Relaxed structures: Nb3Co8Al

One point defect at a time was put into Nb3Co8Al: Nb vacancy (next to 12 Co and 4 Nb); Nb vacancy (next to 1 Al, 12 Co and 3 Nb). The perfect cell has 36 atoms. Its lattice was held, and the atoms relaxed.

Nb3Co8Al (P3m1), spin-polarized, relaxed in r2SCAN:
{"group": "P3m1", "cell": {"a": 4.762, "c": 7.806}, "sites": [["Al", "1b", "1/3", "2/3", 0.879], ["Co", "1c", "2/3", "1/3", 0.436], ["Co", "1c", "2/3", "1/3", 0.936], ["Co", "3d", 0.0073, 0.5036, 0.185], ["Co", "3d", 0.3274, 0.1637, 0.6901], ["Nb", "1a", 0, 0, 0.0011], ["Nb", "1a", 0, 0, 0.3766], ["Nb", "1b", "1/3", "2/3", 0.5021]]}

A neutral Nb vacancy (next to 12 Co and 4 Nb) in Nb3Co8Al (P3m1), 36-atom cell, spin-polarized, relaxed in r2SCAN:
{"group": "P31m", "cell": {"a": 8.248, "c": 7.806}, "sites": [["Al", "3c", 0, 0.6716, 0.8763], ["Co", "3c", 0, 0.162, 0.695], ["Co", "3c", 0, 0.3357, 0.4351], ["Co", "3c", 0, 0.3398, 0.9362], ["Co", "3c", 0, 0.5069, 0.1863], ["Co", "6d", 0.1631, 0.8329, 0.186], ["Co", "6d", 0.1679, 0.5047, 0.6882], ["Nb", "1a", 0, 0, 0.0204], ["Nb", "2b", "1/3", "2/3", 0.0008], ["Nb", "2b", "1/3", "2/3", 0.3781], ["Nb", "3c", 0, 0.69, 0.497]]}

A neutral Nb vacancy (next to 12 Co and 4 Nb) in Nb3Co8Al (P3m1), 36-atom cell, spin-polarized, relaxed in PBEsol:
{"group": "P31m", "cell": {"a": 8.109, "c": 7.61}, "sites": [["Al", "3c", 0, 0.6699, 0.1227], ["Co", "3c", 0, 0.1647, 0.3074], ["Co", "3c", 0, 0.3351, 0.0648], ["Co", "3c", 0, 0.3403, 0.5676], ["Co", "3c", 0, 0.5028, 0.8147], ["Co", "6d", 0.1655, 0.8295, 0.814], ["Co", "6d", 0.1664, 0.5058, 0.3143], ["Nb", "1a", 0, 0, 0.9697], ["Nb", "2b", "1/3", "2/3", 0.6236], ["Nb", "2b", "1/3", "2/3", 0.9996], ["Nb", "3c", 0, 0.693, 0.4937]]}

A neutral Nb vacancy (next to 1 Al, 12 Co and 3 Nb) in Nb3Co8Al (P3m1), 36-atom cell, spin-polarized, relaxed in r2SCAN:
{"group": "P31m", "cell": {"a": 8.248, "c": 7.806}, "sites": [["Al", "1a", 0, 0, 0.8558], ["Al", "2b", "1/3", "2/3", 0.8812], ["Co", "3c", 0, 0.4935, 0.6895], ["Co", "3c", 0, 0.6606, 0.436], ["Co", "3c", 0, 0.662, 0.9373], ["Co", "3c", 0, 0.838, 0.182], ["Co", "6d", 0.1659, 0.3324, 0.6884], ["Co", "6d", 0.1693, 0.6637, 0.1875], ["Nb", "2b", "1/3", "2/3", 0.5005], ["Nb", "3c", 0, 0.3068, 0.3804], ["Nb", "3c", 0, 0.3312, 0.9995]]}

A neutral Nb vacancy (next to 1 Al, 12 Co and 3 Nb) in Nb3Co8Al (P3m1), 36-atom cell, spin-polarized, relaxed in PBEsol:
{"group": "P31m", "cell": {"a": 8.109, "c": 7.61}, "sites": [["Al", "1a", 0, 0, 0.1659], ["Al", "2b", "1/3", "2/3", 0.1199], ["Co", "3c", 0, 0.4979, 0.3109], ["Co", "3c", 0, 0.6587, 0.5661], ["Co", "3c", 0, 0.6669, 0.0634], ["Co", "3c", 0, 0.8362, 0.8165], ["Co", "6d", 0.1675, 0.3384, 0.3115], ["Co", "6d", 0.1687, 0.6636, 0.8123], ["Nb", "2b", "1/3", "2/3", 0.489], ["Nb", "3c", 0, 0.3053, 0.6197], ["Nb", "3c", 0, 0.3312, 0.9985]]}
